Relaxed structures: Pnma SrZrO3(010) on Amm2 BaTiO3(100)

1 cell of SrZrO3(010) on 2 of BaTiO3(100), with [001] along [010]; the film is strained by −2.0% and −2.5% in the plane and +1.7% along its normal. The learned potential PET-MAD placed the film on the substrate, for up to three pairs of terminations. DFT then relaxed up to 6 Å on each side of the interface, with the rest of the substrate held and the rest of the film rigid, and the same atoms of each slab alone.

The interface (10 Ba, 60 O, 10 Sr, 10 Ti and 10 Zr atoms), relaxed in r2SCAN+rVV10:
100
Lattice="-4.0028 4.0134 0 -4.024 -4.0134 0 0 0 51.84" pbc="T T F"
O -5.97 -1.949 6.581
O -1.956 -1.949 6.581
Ba -8.022 -0.003 6.629
Ba -4.009 -0.003 6.629
O -3.953 -1.967 8.488
O -5.979 0.068 8.488
O -1.966 0.068 8.488
Ti -6.043 1.973 8.473
O -3.942 2.046 8.488
Ti -2.029 1.973 8.473
O -5.971 -1.951 10.516
O -1.958 -1.951 10.516
Ba -8.021 0.003 10.525
Ba -4.007 0.003 10.525
O -3.937 -1.958 12.486
Ti -2.053 -2.048 12.486
O -5.971 0.081 12.486
O -1.958 0.081 12.486
Ti -2.043 1.965 12.486
O -3.927 2.055 12.486
Ba -4.019 -4.008 14.472
O -5.97 -1.952 14.472
O -1.957 -1.952 14.472
Ba -4.008 0.005 14.472
O -3.937 -1.958 16.458
Ti -2.053 -2.048 16.458
O -5.971 0.081 16.458
O -1.958 0.081 16.458
Ti -2.043 1.965 16.458
O -3.927 2.055 16.458
Ba -4.019 -4.008 18.444
O -5.97 -1.952 18.444
O -1.957 -1.952 18.444
Ba -4.008 0.005 18.444
O -3.926 -1.955 20.441
O -5.97 0.089 20.421
O -1.955 0.091 20.441
Ti -6.064 1.952 20.431
Ti -2.057 1.957 20.432
O -3.919 2.057 20.421
O -5.989 -1.922 22.41
Ba -4.016 0.003 22.41
O -5.931 2.043 22.412
Ba -4 4.011 22.409
O -3.935 -1.975 24.358
Ti -2.079 -2.049 24.408
O -1.975 0.084 24.357
Ti -2.045 1.941 24.409
O -5.961 0.094 24.498
O -3.914 2.066 24.497
O -5.793 -2.039 26.313
O -2.042 -1.773 26.313
Sr -4.027 -0.035 26.264
Sr -0.036 -0.011 26.262
O -6.46 0.054 28.192
O -3.956 1.567 28.195
Zr -5.987 -1.93 28.41
Zr -5.939 2.045 28.41
O -3.968 -1.53 28.608
O -1.531 0.05 28.61
Sr -3.877 -3.827 30.472
Sr -3.826 0.147 30.473
O -5.78 1.753 30.487
O -2.252 2.247 30.487
O -3.969 -1.572 32.283
O -1.574 0.05 32.275
Zr -5.975 -1.956 32.571
Zr -1.962 -1.955 32.571
O -6.351 0.052 32.868
O -3.959 1.679 32.86
O -5.651 -2.16 34.657
O -2.16 -1.616 34.657
Sr -4.099 -0.051 34.655
Sr -4.053 3.928 34.656
O -6.353 0.052 36.448
O -3.959 1.675 36.453
Zr -5.976 -1.955 36.74
Zr -1.961 -1.956 36.742
O -3.969 -1.578 37.034
O -1.577 0.049 37.04
Sr -3.872 -3.824 38.826
Sr -3.821 0.154 38.827
O -5.766 1.718 38.828
O -2.276 2.263 38.827
O -3.969 -1.572 40.624
O -1.574 0.05 40.616
Zr -5.972 -1.951 40.9
Zr -5.96 2.059 40.899
O -6.36 0.052 41.209
O -3.957 1.669 41.203
O -5.654 -2.177 42.986
O -2.176 -1.633 42.987
Sr -4.113 -0.006 43.07
Sr -4.01 3.914 43.072
O -6.177 0.061 44.739
O -3.944 1.844 44.744
Zr -5.939 -2.021 44.971
Zr -2.024 -1.921 44.971
O -3.966 -1.591 45.274
O -1.585 0.048 45.273

The strained slab of Pnma SrZrO3(010) alone (30 O, 10 Sr and 10 Zr atoms), relaxed in r2SCAN+rVV10:
50
Lattice="-4.0028 4.0134 0 -4.024 -4.0134 0 0 0 32" pbc="T T F"
O -5.68 -2.066 6.524
O -2.071 -1.657 6.524
Sr -4.015 -0.135 6.646
Sr -0.139 0.001 6.645
O -6.457 0.06 8.369
O -3.952 1.571 8.373
Zr -5.987 -1.944 8.569
Zr -5.954 2.048 8.57
O -3.961 -1.481 8.812
O -1.484 0.058 8.813
Sr -3.865 -3.828 10.698
Sr -3.83 0.16 10.699
O -5.78 1.759 10.685
O -2.248 2.249 10.685
O -3.965 -1.567 12.481
O -1.571 0.055 12.473
Zr -5.972 -1.951 12.769
Zr -1.959 -1.951 12.769
O -6.347 0.057 13.066
O -3.955 1.684 13.058
O -5.648 -2.156 14.855
O -2.156 -1.611 14.855
Sr -4.096 -0.047 14.853
Sr -4.05 3.933 14.854
O -6.35 0.056 16.646
O -3.956 1.68 16.651
Zr -5.973 -1.95 16.939
Zr -1.958 -1.952 16.94
O -3.966 -1.573 17.232
O -1.573 0.054 17.238
Sr -3.869 -3.819 19.024
Sr -3.818 0.159 19.025
O -5.762 1.722 19.026
O -2.273 2.267 19.025
O -3.965 -1.567 20.822
O -1.571 0.055 20.814
Zr -5.969 -1.946 21.099
Zr -1.954 -1.949 21.098
O -6.357 0.057 21.407
O -3.954 1.673 21.401
O -5.651 -2.172 23.184
O -2.173 -1.629 23.185
Sr -4.11 -0.001 23.268
Sr -4.006 3.918 23.27
O -6.174 0.066 24.937
O -3.941 1.849 24.942
Zr -5.936 -2.016 25.17
Zr -2.021 -1.917 25.169
O -3.962 -1.586 25.473
O -1.582 0.053 25.471

The interface (10 Ba, 60 O, 10 Sr, 10 Ti and 10 Zr atoms), relaxed in r2SCAN+rVV10:
100
Lattice="-4.0028 4.0134 0 -4.024 -4.0134 0 0 0 53.76" pbc="T T F"
O -5.97 -1.949 7.44
O -1.956 -1.949 7.44
Ba -8.022 -0.003 7.487
Ba -4.009 -0.003 7.487
O -3.953 -1.967 9.346
O -5.979 0.068 9.346
O -1.966 0.068 9.346
Ti -6.043 1.973 9.332
O -3.942 2.046 9.346
Ti -2.029 1.973 9.332
O -5.971 -1.951 11.375
O -1.958 -1.951 11.375
Ba -8.021 0.003 11.383
Ba -4.007 0.003 11.383
O -3.937 -1.958 13.345
Ti -2.053 -2.048 13.345
O -5.971 0.081 13.345
O -1.958 0.081 13.345
Ti -2.043 1.965 13.345
O -3.927 2.055 13.345
Ba -4.019 -4.008 15.331
O -5.97 -1.952 15.331
O -1.957 -1.952 15.331
Ba -4.008 0.005 15.331
O -3.937 -1.958 17.316
Ti -2.053 -2.048 17.316
O -5.971 0.081 17.316
O -1.958 0.081 17.316
Ti -2.043 1.965 17.316
O -3.927 2.055 17.316
Ba -4.019 -4.008 19.302
O -5.97 -1.952 19.302
O -1.957 -1.952 19.302
Ba -4.008 0.005 19.302
O -3.928 -1.953 21.295
O -5.966 0.097 21.28
O -1.952 0.096 21.279
Ti -6.064 1.948 21.283
Ti -2.052 1.947 21.28
O -3.918 2.06 21.296
O -5.975 -1.931 23.263
O -1.964 -1.93 23.271
Ba -8.006 -0.012 23.302
Ba -3.993 -0.014 23.303
O -5.984 0.141 25.136
O -1.974 0.135 25.143
Ti -5.983 1.887 25.22
Ti -1.974 1.884 25.206
O -3.978 -1.913 25.391
O -3.977 2.117 25.384
O -5.989 -1.801 27.158
O -1.973 -1.84 27.241
Zr -3.999 -1.671 27.58
Zr -3.962 2.341 27.582
O -3.907 0.289 27.89
O -3.963 -3.719 28.041
O -4.332 -1.622 29.684
Sr -5.945 0.346 29.68
Sr -1.964 0.415 29.659
O -3.849 2.181 29.684
O -2.031 -1.254 31.47
O -7.546 0.307 31.59
Zr -4.031 -1.726 31.765
Zr -4.043 2.331 31.765
O -4.44 0.308 31.991
O -2.019 1.881 32
O -3.703 -1.891 33.846
Sr -6.148 0.173 33.844
Sr -2.17 0.214 33.844
O -4.236 2.648 33.845
O -4.421 0.316 35.642
O -2.026 1.94 35.634
Zr -4.043 -1.691 35.93
Zr -4.032 2.322 35.93
O -2.037 -1.311 36.227
O -7.672 0.315 36.219
O -4.382 -1.493 38.016
Sr -1.894 0.415 38.015
Sr -5.941 0.451 38.014
O -3.829 1.998 38.016
O -2.036 -1.308 39.807
O -7.668 0.315 39.812
Zr -4.042 -1.692 40.101
Zr -4.033 2.323 40.1
O -4.416 0.317 40.393
O -2.025 1.942 40.399
O -3.732 -1.875 42.174
Sr -6.155 0.184 42.168
Sr -2.159 0.205 42.169
O -4.216 2.631 42.174
O -4.518 0.309 44.05
O -2.032 1.842 44.051
Zr -4.031 -1.7 44.299
Zr -4.04 2.331 44.299
O -2.042 -1.206 44.5
O -7.566 0.307 44.496
Sr -5.854 0.365 46.23
Sr -1.974 0.504 46.231
O -4.351 -1.584 46.341
O -3.925 2.015 46.342

The strained slab of Pnma SrZrO3(010) alone (30 O, 10 Sr and 10 Zr atoms), relaxed in r2SCAN+rVV10:
50
Lattice="-4.0028 4.0134 0 -4.024 -4.0134 0 0 0 32" pbc="T T F"
O -4.372 0.323 6.502
O -2.015 1.983 6.504
Zr -4.068 -1.617 6.838
Zr -3.955 2.293 6.838
O -3.849 -3.703 7.08
O -2.038 -1.497 7.082
Sr -1.863 0.373 8.73
Sr -5.984 0.479 8.732
O -4.366 -1.449 8.819
O -3.787 1.996 8.818
O -2.025 -1.312 10.585
O -7.67 0.323 10.591
Zr -4.037 -1.687 10.909
Zr -4.027 2.325 10.909
O -4.392 0.324 11.215
O -2.015 1.967 11.217
O -3.695 -1.883 12.975
Sr -6.139 0.182 12.974
Sr -2.162 0.222 12.973
O -4.228 2.656 12.974
O -4.413 0.325 14.771
O -2.018 1.948 14.763
Zr -4.035 -1.682 15.059
Zr -4.024 2.331 15.059
O -7.664 0.324 15.349
O -2.029 -1.302 15.357
O -4.374 -1.484 17.145
Sr -1.886 0.424 17.145
Sr -5.933 0.459 17.143
O -3.82 2.006 17.145
O -2.027 -1.3 18.936
O -7.66 0.324 18.941
Zr -4.034 -1.684 19.23
Zr -4.025 2.331 19.229
O -4.407 0.325 19.522
O -2.017 1.951 19.528
O -3.724 -1.867 21.304
Sr -6.147 0.192 21.297
Sr -2.151 0.214 21.299
O -4.208 2.64 21.303
O -4.509 0.317 23.179
O -2.024 1.851 23.18
Zr -4.023 -1.691 23.428
Zr -4.032 2.339 23.428
O -2.034 -1.198 23.629
O -7.558 0.315 23.626
Sr -5.846 0.373 25.36
Sr -1.966 0.512 25.36
O -4.343 -1.575 25.471
O -3.916 2.023 25.471

The interface (10 Ba, 60 O, 10 Sr, 10 Ti and 10 Zr atoms), relaxed in r2SCAN+rVV10:
100
Lattice="-4.0028 4.0134 0 -4.024 -4.0134 0 0 0 51.84" pbc="T T F"
O -3.867 -1.916 6.521
O -5.926 0.146 6.523
O -1.912 0.146 6.523
O -3.857 2.097 6.521
Ti -6.071 1.95 6.642
Ti -2.057 1.95 6.642
Ba -8.018 0.006 8.439
Ba -4.005 0.006 8.439
O -5.963 -1.945 8.521
O -5.952 2.068 8.521
Ti -2.073 -2.066 10.524
O -3.916 -1.949 10.508
O -5.96 0.1 10.508
O -1.947 0.1 10.508
Ti -2.062 1.947 10.524
O -3.906 2.064 10.508
Ba -4.019 -4.008 12.489
O -5.97 -1.952 12.489
O -1.957 -1.952 12.489
Ba -4.008 0.005 12.489
O -3.937 -1.958 14.475
Ti -2.053 -2.048 14.475
O -5.971 0.081 14.475
O -1.958 0.081 14.475
Ti -2.043 1.965 14.475
O -3.927 2.055 14.475
Ba -4.019 -4.008 16.46
O -5.97 -1.952 16.46
O -1.957 -1.952 16.46
Ba -4.008 0.005 16.46
O -3.937 -1.958 18.446
Ti -2.053 -2.048 18.446
O -5.971 0.081 18.446
O -1.958 0.081 18.446
Ti -2.043 1.965 18.446
O -3.927 2.055 18.446
O -5.973 -1.945 20.427
Ba -8.021 0.002 20.423
Ba -4.011 0.006 20.423
O -5.953 2.059 20.427
O -3.933 -1.973 22.398
Ti -2.069 -2.05 22.421
O -5.958 0.092 22.437
O -1.973 0.085 22.397
Ti -2.046 1.951 22.421
O -3.915 2.069 22.436
O -5.924 -1.991 24.395
O -1.996 -1.904 24.395
Ba -8.014 0.007 24.376
Ba -4.007 0.015 24.376
O -6.397 0.054 26.466
O -3.957 1.634 26.464
Zr -5.981 -1.933 26.578
Zr -5.943 2.051 26.578
O -3.967 -1.571 26.75
O -1.575 0.052 26.755
Sr -3.88 -3.865 28.642
Sr -3.858 0.146 28.639
O -5.812 1.805 28.658
O -2.205 2.211 28.659
O -3.971 -1.522 30.486
O -1.528 0.049 30.489
Zr -5.969 -1.968 30.749
Zr -1.977 -1.952 30.749
O -6.381 0.051 31.003
O -3.96 1.652 31.006
O -5.639 -2.155 32.826
O -2.169 -1.63 32.825
Sr -4.105 -0.05 32.824
Sr -4.059 3.923 32.825
O -6.357 0.052 34.622
O -3.961 1.676 34.614
Zr -5.979 -1.955 34.91
Zr -1.964 -1.955 34.91
O -3.972 -1.575 35.208
O -1.581 0.051 35.2
Sr -3.874 -3.827 36.994
Sr -3.829 0.151 36.996
O -5.764 1.733 36.996
O -2.293 2.257 36.996
O -3.971 -1.572 38.787
O -1.577 0.051 38.792
Zr -5.978 -1.956 39.081
Zr -1.965 -1.955 39.08
O -6.351 0.053 39.373
O -3.96 1.678 39.379
Sr -4.094 -0.059 41.149
Sr -4.067 3.933 41.148
O -5.667 -2.139 41.155
O -2.149 -1.646 41.154
O -6.453 0.045 43.03
O -3.967 1.578 43.031
Zr -5.966 -1.964 43.279
Zr -1.973 -1.946 43.279
O -3.977 -1.471 43.48
O -1.474 0.043 43.477
Sr -7.79 0.101 45.211
Sr -3.909 0.24 45.211
O -5.86 1.75 45.322
O -2.263 2.166 45.322
